Relaxed structures from a DFT study of interstitial O near the interface of SiO2 on Si3N4

They can include metastable forms and reference structures, such as a clean host or a free molecule. Learned potentials proposed many of the starting structures, and made any amorphous part.

A periodic cell (H11N81O76Si97, charge -2), relaxed in r2SCAN:
265
Lattice="11.3 0 0 0 11.3 0 0.0291 0.0511 25.4063" pbc="T T T"
O 6.292 10.169 0.137
Si 6.863 8.65 0.26
Si 3.194 9.732 0.277
O 10.503 10.619 0.32
O 8.938 5.981 0.374
N 1.78 6.498 0.354
N 10.696 7.895 0.437
Si 9.622 2.283 0.693
O 4.99 5.958 0.808
N 4.173 8.389 0.828
N 1.657 9.283 0.867
O 11.074 2.972 0.958
Si 1.143 2.037 1.059
Si 6.117 4.829 1.091
N 3.758 11.158 1.056
N 8.292 3.125 1.298
Si 3.467 3.856 1.327
Si 5.491 10.942 1.27
Si 9.985 6.646 1.415
N 6.253 1.07 1.606
O 2.552 2.558 1.664
N 5.077 3.543 1.731
N 9.251 0.89 1.831
N 6.62 7.994 1.849
Si 10.613 11.148 1.885
N 11.183 5.528 1.997
Si 1.509 6.153 1.971
Si 7.763 1.62 2.075
N 0.671 0.901 2.221
N 2.697 4.98 2.342
N 7.101 5.303 2.444
Si 5.02 8.445 2.387
Si 1.294 9.205 2.57
Si 5.506 2.182 2.724
Si 8.028 3.913 2.817
N 10.972 9.787 2.849
N 5.191 10.091 2.791
N 9.143 7.123 2.916
Si 3.736 11.044 2.864
Si 7.387 6.947 2.968
H 10.258 9.074 2.957
N 1.47 7.558 3.088
N 7.063 2.564 3.417
Si 10.977 4.622 3.45
H 3.609 6.934 3.498
N 2.376 10.199 3.496
N 4.291 1.286 3.616
N 0.879 3.434 3.745
N 9.492 3.848 3.737
N 4.409 7.51 3.709
Si 0.71 1.701 3.843
Si 2.383 4.255 3.862
H 9.719 1.839 4.108
N 10.473 1.276 4.467
Si 9.661 6.715 4.548
N 11.169 5.996 4.641
N 6.831 7.375 4.6
N 2.43 5.679 4.745
Si 1.349 6.926 4.747
N 1.964 1.141 4.909
N 3.436 3.527 4.996
Si 3.529 1.863 5.114
N 8.451 5.541 5.136
Si 1.908 10.709 5.103
H 7.416 2.453 5.24
Si 5.248 7.209 5.184
Si 9.049 4.004 5.471
N 0.344 10.389 5.668
Si 10.303 0.296 5.803
Si 7.794 6.835 5.943
N 9.272 7.77 5.852
N 8.09 2.689 5.976
Si 3.318 4.986 5.979
N 4.884 5.654 6.035
N 1.862 7.694 6.238
N 3.107 10.122 6.212
N 8.934 10.672 6.282
H 10.892 4.956 6.386
H 5.588 10.674 6.364
N 5.08 8.267 6.579
N 4.207 1.52 6.672
N 10.213 4.253 6.654
Si 3.369 8.511 6.828
Si 9.303 9.073 6.902
Si 4.324 11.11 6.948
N 10.776 0.827 7.33
N 2.29 5.151 7.381
N 7.018 6.539 7.417
Si 0.386 10.606 7.383
Si 5.811 5.252 7.457
Si 7.51 2.458 7.579
N 6.101 3.524 7.659
N 7.71 9.143 7.747
Si 1.841 6.776 7.772
Si 8.009 10.877 7.777
N 6.826 0.845 7.918
Si 6.343 8.121 7.894
N 10.764 9.259 7.934
N 1.686 0.172 8.112
Si 4.709 2.526 8.096
N 0.632 3.118 8.282
Si 10.294 3.744 8.253
N 3.191 7.659 8.348
Si 0.592 1.452 8.435
N 8.977 2.656 8.524
Si 1.993 4.045 8.657
N 4.261 10.802 8.669
N 3.307 3.071 8.884
N 4.924 5.524 8.871
N 0.573 6.924 8.937
Si 5.7 0.331 9.246
N 8.911 11.129 9.208
Si 0.215 8.578 9.304
Si 2.629 10.917 9.421
Si 4.322 6.994 9.496
N 5.642 8.131 9.495
Si 9.482 1.404 9.622
N 10.246 4.82 9.58
H 5.275 4.947 9.629
N 5.135 1.826 9.7
N 1.667 9.522 9.825
N 11.169 1.196 9.994
H 9.431 4.728 10.169
N 1.748 4.829 10.174
Si 0.26 5.712 10.219
N 6.517 10.621 10.301
Si 3.613 2.271 10.431
N 2.473 0.951 10.628
Si 8.105 11.142 10.725
N 10.87 8.666 10.89
Si 5.891 9.129 10.893
N 8.552 1.53 11.029
H 8.773 7.028 11.021
N 3.912 6.484 11.086
Si 0.758 0.755 11.407
Si 2.962 5.006 11.397
Si 1.172 9.147 11.443
N 3.73 3.453 11.708
N 11.125 6.198 11.83
Si 9.942 7.497 11.778
N 4.482 9.217 11.918
O 7.075 8.722 11.956
N 1.974 7.873 12.226
N 8.797 10.683 12.249
Si 3.714 7.697 12.345
N 1.185 10.581 12.287
Si 9.213 1.083 12.536
N 10.933 1.385 12.65
O 2.187 5.326 12.798
Si 1.128 6.557 12.926
N 6.25 11.06 13.031
O 5.476 4.836 13.092
Si 7.544 9.874 13.066
Si 4.559 3.496 13.299
N 9.547 8.052 13.35
Si 4.721 10.339 13.323
O 3.499 0.119 13.354
O 5.593 2.29 13.551
O 8.177 1.639 13.669
H 10.243 8.712 13.688
N 4.443 7.183 13.831
Si 2.117 10.604 13.759
O 7.285 6.773 13.924
Si 6.645 1.152 13.957
Si 5.783 6.103 14.065
Si 0.254 1.45 14.244
O 2.603 9.2 14.343
O 1.173 2.762 14.351
O 0.741 6.88 14.457
O 3.592 3.561 14.602
Si 8.365 7.816 14.59
O 1.157 0.175 14.705
N 7.649 9.393 14.73
N 4.911 9.707 14.921
O 10.277 1.362 15.213
Si 4.053 8.213 15.227
O 6.553 0.551 15.473
Si 2.266 3.187 15.507
O 5.943 5.42 15.526
Si 6.358 10.206 15.672
Si 1.266 7.342 15.951
O 9.103 7.422 15.969
O 2.87 7.411 16.055
O 2.526 1.793 16.364
O 10.683 3.592 16.387
O 5.248 7.706 16.385
O 1.699 4.298 16.493
O 0.753 8.783 16.532
Si 10.281 2.088 16.654
Si 5.926 6.334 16.868
O 0.579 6.366 17
O 8.808 1.902 17.244
Si 0.097 4.817 17.243
O 6.247 10.071 17.302
Si 8.966 6.739 17.463
Si 1.697 1.079 17.57
O 0.108 1.361 17.567
O 9.743 5.377 17.57
O 7.347 6.611 17.606
O 1.935 10.775 17.675
O 5.181 5.347 17.892
Si 1.109 9.422 17.974
O 4.685 2.924 18.412
Si 7.964 2.041 18.586
O 7.214 3.481 18.615
Si 5.891 10.927 18.628
O 6.882 0.876 18.7
O 9.498 7.693 18.701
O 11.001 9.834 18.684
O 4.43 0.304 18.789
Si 5.723 4.114 18.763
O 0.4 4.419 18.818
O 2.306 1.726 18.927
O 1.941 8.422 19.016
Si 3.885 1.775 19.204
Si 9.921 8.991 19.534
O 8.977 1.722 19.813
O 8.56 9.799 19.862
O 6.03 9.999 19.971
O 3.709 6.621 20.18
O 5.693 4.748 20.255
Si 0.627 4.813 20.337
Si 2.307 7.465 20.287
O 1.118 6.372 20.539
O 4.039 2.245 20.756
O 1.816 3.832 20.835
Si 7.341 9.978 20.911
O 10.607 8.869 21.031
Si 4.739 5.742 21.088
Si 8.901 1.107 21.301
O 10.592 4.522 21.287
O 7.602 0.15 21.592
O 10.185 0.172 21.649
Si 3.152 3.326 21.563
O 2.6 8.415 21.607
O 3.933 4.678 22.03
O 5.673 6.716 21.97
O 7.25 8.813 22.051
Si 10.788 10.057 22.138
O 8.888 2.466 22.187
Si 10.019 3.591 22.495
O 1.06 10.344 22.451
O 2.694 2.514 22.871
Si 6.765 7.482 22.864
Si 2.091 9.188 22.919
O 11.264 2.703 23.017
O 8.018 6.506 23.246
O 10.07 9.509 23.49
Si 1.392 2.959 23.681
O 9.363 4.412 23.747
O 1.415 4.641 23.789
O 1.194 8.137 23.782
O 3.652 6.592 24.022
O 3.183 9.751 24.022
Si 8.3 5.417 24.431
N 6.102 7.817 24.415
Si 2.524 5.53 24.581
H 9.53 1.848 24.73
O 1.474 1.889 24.908
O 6.901 4.789 25.023
Si 4.691 7.196 25.145
Si 9.946 9.303 25.081
O 3.361 4.277 25.188
Si 1.045 8.004 25.379
O 8.433 8.927 25.389

A periodic cell (H11N81O76Si97, charge -1, net moment 1 μB), relaxed in r2SCAN:
265
Lattice="11.3 0 0 0 11.3 0 0.0291 0.0511 25.4063" pbc="T T T"
O 6.297 10.171 0.134
Si 6.866 8.652 0.255
Si 3.198 9.737 0.274
O 10.505 10.62 0.322
O 8.939 5.984 0.376
N 1.785 6.501 0.35
N 10.699 7.898 0.434
Si 9.628 2.283 0.695
O 4.989 5.961 0.81
N 4.178 8.393 0.823
N 1.662 9.287 0.865
O 11.08 2.973 0.96
Si 1.149 2.037 1.063
Si 6.117 4.832 1.093
N 3.763 11.162 1.056
N 8.296 3.124 1.296
Si 3.471 3.857 1.327
Si 5.496 10.944 1.267
Si 9.991 6.649 1.411
N 6.258 1.071 1.607
O 2.557 2.559 1.669
N 5.08 3.545 1.734
N 9.259 0.893 1.838
N 6.626 7.996 1.845
Si 10.618 11.148 1.886
N 11.189 5.53 1.993
Si 1.516 6.155 1.966
Si 7.768 1.62 2.075
N 0.676 0.902 2.226
N 2.704 4.984 2.342
N 7.105 5.305 2.445
Si 5.025 8.447 2.381
Si 1.3 9.208 2.568
Si 5.512 2.184 2.724
Si 8.033 3.914 2.812
N 5.197 10.091 2.789
N 9.15 7.125 2.914
N 10.978 9.789 2.853
Si 3.743 11.045 2.862
Si 7.395 6.949 2.961
H 10.265 9.073 2.952
N 1.477 7.561 3.085
N 7.069 2.566 3.419
Si 10.984 4.621 3.442
H 3.623 6.924 3.487
N 2.383 10.2 3.497
N 4.297 1.287 3.62
N 0.887 3.437 3.746
N 9.499 3.848 3.731
N 4.416 7.509 3.703
Si 0.717 1.705 3.843
Si 2.39 4.258 3.86
H 9.72 1.82 4.096
N 10.483 1.284 4.477
Si 9.671 6.715 4.543
N 11.178 5.996 4.638
N 6.842 7.374 4.598
N 2.437 5.682 4.747
Si 1.355 6.928 4.737
N 1.969 1.144 4.915
N 3.44 3.529 5.001
Si 3.535 1.865 5.112
N 8.465 5.538 5.139
Si 1.917 10.713 5.098
H 7.427 2.453 5.237
Si 5.257 7.206 5.173
Si 9.062 4 5.461
N 0.355 10.392 5.677
Si 10.317 0.301 5.807
Si 7.806 6.832 5.937
N 9.284 7.77 5.854
N 8.101 2.689 5.976
Si 3.323 4.988 5.977
N 4.889 5.655 6.035
N 1.866 7.698 6.234
N 3.115 10.129 6.216
N 8.951 10.674 6.288
H 10.913 4.943 6.368
H 5.6 10.676 6.37
N 10.232 4.244 6.644
N 5.087 8.267 6.571
N 4.213 1.523 6.678
Si 3.376 8.514 6.813
Si 9.32 9.071 6.902
Si 4.333 11.114 6.947
N 10.789 0.829 7.342
N 2.295 5.159 7.387
Si 5.822 5.253 7.448
N 7.029 6.539 7.412
Si 0.402 10.609 7.386
Si 7.522 2.463 7.576
N 6.112 3.526 7.662
Si 1.843 6.785 7.765
N 7.723 9.145 7.753
Si 8.024 10.878 7.771
N 6.843 0.847 7.923
Si 6.355 8.121 7.868
N 10.781 9.266 7.95
N 1.7 0.17 8.129
Si 4.718 2.531 8.092
Si 10.304 3.748 8.245
N 0.641 3.12 8.294
N 3.193 7.671 8.342
Si 0.608 1.454 8.439
N 8.989 2.66 8.528
Si 1.999 4.049 8.657
N 4.279 10.805 8.675
N 3.315 3.076 8.891
N 4.929 5.522 8.864
N 0.589 6.94 8.954
Si 5.717 0.341 9.238
N 8.93 11.132 9.206
Si 0.236 8.594 9.318
Si 2.653 10.92 9.427
Si 4.324 6.993 9.469
N 5.651 8.124 9.474
Si 9.504 1.407 9.616
N 10.251 4.829 9.572
H 5.285 4.951 9.623
N 5.148 1.832 9.705
N 1.695 9.527 9.855
N 11.192 1.196 10.009
H 9.423 4.748 10.146
N 1.743 4.829 10.18
Si 0.261 5.72 10.211
N 6.535 10.625 10.297
Si 3.626 2.276 10.428
N 2.502 0.947 10.651
Si 8.125 11.147 10.713
Si 5.912 9.123 10.843
N 10.895 8.694 10.915
N 8.573 1.528 11.031
H 8.787 7.065 11.012
N 3.901 6.491 11.068
Si 0.788 0.76 11.418
Si 2.955 5.007 11.391
Si 1.195 9.165 11.466
N 3.721 3.458 11.715
N 11.135 6.223 11.826
Si 9.954 7.522 11.776
O 7.066 8.71 11.945
N 4.489 9.22 11.874
Si 3.722 7.693 12.31
N 1.994 7.913 12.305
N 1.24 10.586 12.331
N 8.808 10.679 12.25
Si 9.229 1.081 12.534
N 10.947 1.363 12.665
O 2.202 5.351 12.805
Si 1.125 6.565 12.934
Si 7.551 9.864 13.031
N 6.267 11.067 13.003
O 5.462 4.832 13.107
Si 4.752 10.342 13.21
Si 4.531 3.496 13.305
O 3.546 0.1 13.427
N 9.523 8.08 13.353
O 5.576 2.288 13.537
O 8.179 1.634 13.668
H 10.24 8.703 13.719
N 4.474 7.213 13.806
Si 2.139 10.608 13.812
Si 6.644 1.167 13.926
O 7.293 6.753 13.894
Si 5.791 6.099 14.056
Si 0.253 1.439 14.262
O 1.164 2.755 14.365
O 0.669 6.88 14.447
O 2.672 9.236 14.489
O 3.577 3.559 14.617
Si 8.357 7.782 14.586
O 1.173 0.175 14.744
N 7.56 9.358 14.717
N 4.963 9.633 14.844
O 10.269 1.329 15.219
Si 3.978 8.141 15.224
O 6.516 0.562 15.449
Si 2.245 3.194 15.53
O 5.927 5.477 15.536
Si 6.373 10.245 15.7
Si 1.208 7.285 15.952
O 2.816 7.252 15.974
O 9.082 7.432 15.973
O 2.511 1.801 16.385
O 10.64 3.568 16.393
O 5.144 7.728 16.418
O 1.654 4.306 16.499
O 0.792 8.756 16.526
Si 10.255 2.059 16.662
Si 5.877 6.366 16.894
O 0.475 6.35 16.999
O 8.777 1.865 17.236
Si 0.022 4.797 17.259
O 6.184 10.09 17.297
Si 8.928 6.742 17.477
Si 1.678 1.073 17.585
O 0.088 1.345 17.575
O 9.652 5.349 17.558
O 7.298 6.694 17.601
O 1.926 10.768 17.664
O 5.16 5.344 17.892
Si 1.113 9.406 17.977
O 4.657 2.92 18.404
Si 7.945 2.038 18.586
O 7.189 3.475 18.592
O 6.859 0.872 18.691
O 9.493 7.676 18.704
O 10.993 9.808 18.661
Si 5.862 10.934 18.659
O 4.402 0.303 18.807
Si 5.699 4.106 18.765
O 0.337 4.419 18.828
O 2.281 1.717 18.943
O 1.952 8.411 19.006
Si 3.86 1.78 19.217
Si 9.917 8.982 19.536
O 8.959 1.725 19.806
O 8.549 9.787 19.842
O 6.024 9.987 19.974
O 3.708 6.617 20.179
O 5.682 4.741 20.251
Si 0.61 4.815 20.345
Si 2.307 7.46 20.293
O 1.109 6.374 20.525
O 4.033 2.256 20.758
O 1.816 3.839 20.811
Si 7.344 9.968 20.912
O 10.605 8.872 21.026
Si 4.736 5.741 21.095
Si 8.898 1.106 21.298
O 10.588 4.525 21.303
O 7.601 0.144 21.579
O 10.184 0.171 21.628
Si 3.139 3.334 21.566
O 2.598 8.416 21.603
O 3.925 4.682 22.034
O 5.679 6.713 21.963
O 7.258 8.803 22.045
Si 10.791 10.062 22.136
O 8.886 2.463 22.183
O 1.064 10.347 22.438
Si 10.015 3.587 22.508
O 2.68 2.513 22.863
Si 6.769 7.475 22.865
Si 2.093 9.193 22.918
O 11.26 2.698 23.024
O 8.021 6.498 23.244
O 10.074 9.519 23.487
Si 1.387 2.958 23.689
O 9.359 4.403 23.758
O 1.415 4.64 23.788
O 1.194 8.143 23.779
O 3.655 6.59 24.018
O 3.185 9.757 24.017
Si 8.299 5.415 24.436
N 6.103 7.817 24.411
Si 2.526 5.53 24.58
H 9.539 1.843 24.734
O 1.48 1.886 24.912
O 6.899 4.791 25.026
Si 4.692 7.197 25.142
Si 9.948 9.306 25.078
O 3.361 4.276 25.187
Si 1.049 8.008 25.377
O 8.436 8.925 25.377

A periodic cell (H11N81O76Si97, charge -1, net moment 1 μB), relaxed in r2SCAN:
265
Lattice="11.3 0 0 0 11.3 0 0.0291 0.0511 25.4063" pbc="T T T"
O 6.287 10.159 0.145
Si 6.856 8.637 0.246
N 1.777 6.478 0.343
Si 3.192 9.746 0.306
O 10.49 10.596 0.314
O 8.916 5.958 0.41
N 10.699 7.87 0.423
Si 9.601 2.253 0.671
O 4.945 5.966 0.848
N 4.169 8.39 0.822
O 11.071 2.923 0.892
N 1.653 9.276 0.873
Si 1.145 2.002 1.041
Si 6.066 4.835 1.135
N 3.755 11.162 1.091
N 8.292 3.111 1.301
Si 3.447 3.833 1.333
Si 5.49 10.93 1.284
Si 9.982 6.638 1.416
N 6.243 1.062 1.617
O 2.531 2.541 1.687
N 9.236 0.869 1.829
N 5.051 3.535 1.765
N 6.617 7.983 1.838
Si 10.596 11.13 1.878
N 11.172 5.511 1.993
Si 1.497 6.138 1.959
Si 7.756 1.609 2.08
N 0.656 0.883 2.212
N 2.68 4.967 2.339
Si 5.016 8.431 2.377
N 7.08 5.297 2.466
Si 1.283 9.197 2.569
Si 5.498 2.169 2.738
Si 8.017 3.905 2.809
N 5.191 10.071 2.804
N 9.138 7.127 2.916
N 10.96 9.775 2.85
Si 3.738 11.027 2.885
Si 7.382 6.945 2.965
H 10.248 9.059 2.953
N 1.453 7.547 3.074
N 7.057 2.557 3.421
Si 10.96 4.619 3.45
H 3.618 6.892 3.471
N 2.366 10.185 3.506
N 4.287 1.27 3.637
N 0.857 3.428 3.744
N 9.474 3.851 3.74
N 4.394 7.497 3.693
Si 0.69 1.695 3.824
Si 2.361 4.247 3.855
H 9.703 1.854 4.09
N 10.449 1.277 4.446
Si 9.649 6.721 4.546
N 11.152 5.994 4.641
N 6.819 7.393 4.596
N 2.409 5.675 4.735
Si 1.331 6.923 4.725
N 1.94 1.141 4.902
N 3.415 3.525 4.994
Si 3.505 1.861 5.107
N 8.43 5.554 5.128
Si 1.88 10.712 5.094
H 7.412 2.455 5.212
Si 5.233 7.213 5.164
Si 9.024 4.018 5.463
N 0.316 10.398 5.667
Si 10.273 0.301 5.778
Si 7.779 6.847 5.935
N 9.264 7.774 5.862
N 8.068 2.699 5.965
Si 3.3 4.988 5.963
N 4.863 5.663 6.02
N 1.838 7.701 6.215
N 3.068 10.137 6.225
N 8.912 10.673 6.273
H 10.853 4.989 6.378
H 5.553 10.673 6.385
N 5.055 8.275 6.561
N 4.174 1.526 6.672
N 10.171 4.293 6.66
Si 3.344 8.519 6.801
Si 9.291 9.079 6.905
Si 4.285 11.122 6.951
N 10.735 0.848 7.307
N 2.268 5.164 7.37
Si 5.788 5.264 7.435
N 6.997 6.55 7.408
Si 0.355 10.633 7.375
Si 7.47 2.479 7.555
N 6.064 3.536 7.641
Si 1.816 6.787 7.744
N 7.69 9.156 7.751
Si 7.979 10.892 7.751
N 6.795 0.861 7.907
Si 6.32 8.133 7.864
N 10.757 9.283 7.954
N 1.633 0.201 8.136
Si 4.674 2.541 8.075
N 0.585 3.149 8.273
Si 10.251 3.786 8.254
N 3.159 7.678 8.324
Si 0.53 1.485 8.411
N 8.926 2.704 8.516
Si 1.956 4.056 8.632
N 4.221 10.83 8.677
N 4.895 5.533 8.848
N 3.265 3.078 8.863
N 0.573 6.943 8.943
Si 5.663 0.358 9.228
N 8.875 11.164 9.189
Si 0.239 8.602 9.306
Si 4.292 7.007 9.447
Si 2.599 10.96 9.427
N 5.608 8.142 9.468
Si 9.405 1.457 9.608
N 10.221 4.846 9.599
H 5.254 4.967 9.61
N 5.101 1.85 9.691
N 1.699 9.54 9.858
N 11.092 1.254 9.973
N 1.712 4.824 10.165
H 9.376 4.817 10.151
Si 0.246 5.731 10.216
N 6.465 10.637 10.29
Si 3.576 2.294 10.405
N 2.424 0.989 10.654
Si 8.049 11.166 10.682
N 10.91 8.685 10.894
Si 5.857 9.134 10.851
N 8.438 1.564 11.002
N 3.869 6.49 11.037
H 8.805 7.051 11.037
Si 0.659 0.849 11.382
Si 2.934 5.016 11.355
Si 1.19 9.202 11.466
N 3.719 3.488 11.671
N 11.166 6.246 11.845
Si 9.978 7.542 11.774
O 7.035 8.722 11.924
N 4.457 9.184 11.912
N 8.71 10.722 12.221
Si 3.771 7.636 12.324
N 0.988 10.667 12.274
N 2.041 7.989 12.377
Si 9.103 1.13 12.504
N 10.787 1.558 12.593
O 2.231 5.398 12.78
O 5.675 4.759 12.889
Si 1.156 6.603 12.946
Si 7.444 9.911 13.006
N 6.106 11.049 13.028
Si 4.609 3.539 13.2
N 9.619 8.173 13.318
Si 4.611 10.259 13.321
O 5.511 2.249 13.498
H 10.205 8.976 13.528
O 3.28 11.173 13.525
O 8.102 1.578 13.719
N 4.672 7.051 13.747
Si 1.725 10.744 13.815
Si 6.035 5.964 13.912
O 7.484 6.754 13.901
Si 6.546 1.127 13.953
O 1.394 2.893 13.952
Si 0.169 1.87 14.115
O 3.701 3.722 14.544
O 0.846 6.903 14.511
Si 8.44 7.941 14.541
O 0.84 0.481 14.645
O 1.64 9.393 14.654
N 7.576 9.436 14.657
N 4.847 9.546 14.893
O 10.406 2.357 15.204
Si 4.537 7.911 15.25
Si 2.296 3.279 15.28
O 6.201 5.156 15.32
O 6.389 0.529 15.467
Si 1.568 8.006 15.477
Si 6.284 10.185 15.636
O 3.083 7.595 15.858
O 9.173 7.779 15.956
O 2.451 1.859 16.149
O 1.503 4.386 16.11
O 5.705 7.419 16.295
Si 6.402 5.985 16.699
Si 10.42 2.165 16.82
O 10.608 5.808 16.794
O 0.817 8.3 16.862
O 0.096 0.932 17.203
O 8.882 1.866 17.183
Si 9.403 6.77 17.214
O 6.14 9.966 17.243
Si 1.707 0.919 17.295
O 7.912 6.078 17.271
Si 0.476 4.855 17.508
O 2.01 10.599 17.458
O 11.03 3.388 17.603
O 5.548 5.216 17.792
O 1.86 5.525 18.111
Si 1.219 9.306 18.082
O 4.715 2.859 18.315
Si 8.046 1.885 18.549
O 6.965 0.717 18.562
O 2.276 1.617 18.647
O 9.666 7.572 18.619
Si 5.887 10.844 18.593
O 7.282 3.304 18.704
O 11.093 9.767 18.716
O 4.451 0.267 18.761
Si 5.807 3.97 18.765
Si 3.826 1.734 19.066
O 11.202 5.212 19.141
O 2.065 8.47 19.206
Si 9.994 8.881 19.516
O 9.069 1.531 19.744
O 8.575 9.603 19.794
O 6.056 9.919 19.924
O 5.663 4.633 20.225
O 3.829 6.644 20.198
Si 2.463 7.496 20.456
O 3.838 2.249 20.596
Si 0.533 5.07 20.585
O 1.64 3.868 20.696
Si 7.376 9.86 20.861
O 1.291 6.484 20.971
O 10.628 8.783 21.031
Si 4.756 5.652 21.086
Si 8.957 1.019 21.27
Si 2.973 3.328 21.429
O 7.663 11.338 21.521
O 10.233 0.098 21.643
O 10.574 4.669 21.588
O 2.862 8.485 21.712
O 3.821 4.625 21.936
O 5.733 6.528 22.019
O 7.242 8.703 22.004
O 8.906 2.421 22.089
Si 10.833 9.981 22.128
O 1.103 10.296 22.399
Si 9.967 3.554 22.595
O 2.559 2.478 22.726
Si 6.777 7.397 22.876
Si 2.174 9.22 22.954
O 11.196 2.649 23.115
O 8.045 6.456 23.296
O 10.11 9.457 23.482
Si 1.363 2.92 23.68
O 1.414 4.599 23.79
O 1.261 8.155 23.787
O 9.233 4.256 23.867
O 3.658 6.551 24.019
O 3.207 9.835 24.065
N 6.092 7.791 24.408
Si 8.255 5.369 24.495
Si 2.521 5.498 24.578
H 9.464 1.774 24.731
O 1.549 1.859 24.902
O 6.838 4.788 25.071
Si 4.676 7.182 25.147
Si 9.945 9.276 25.071
O 3.359 4.246 25.191
Si 1.057 7.995 25.374
O 8.426 8.907 25.354
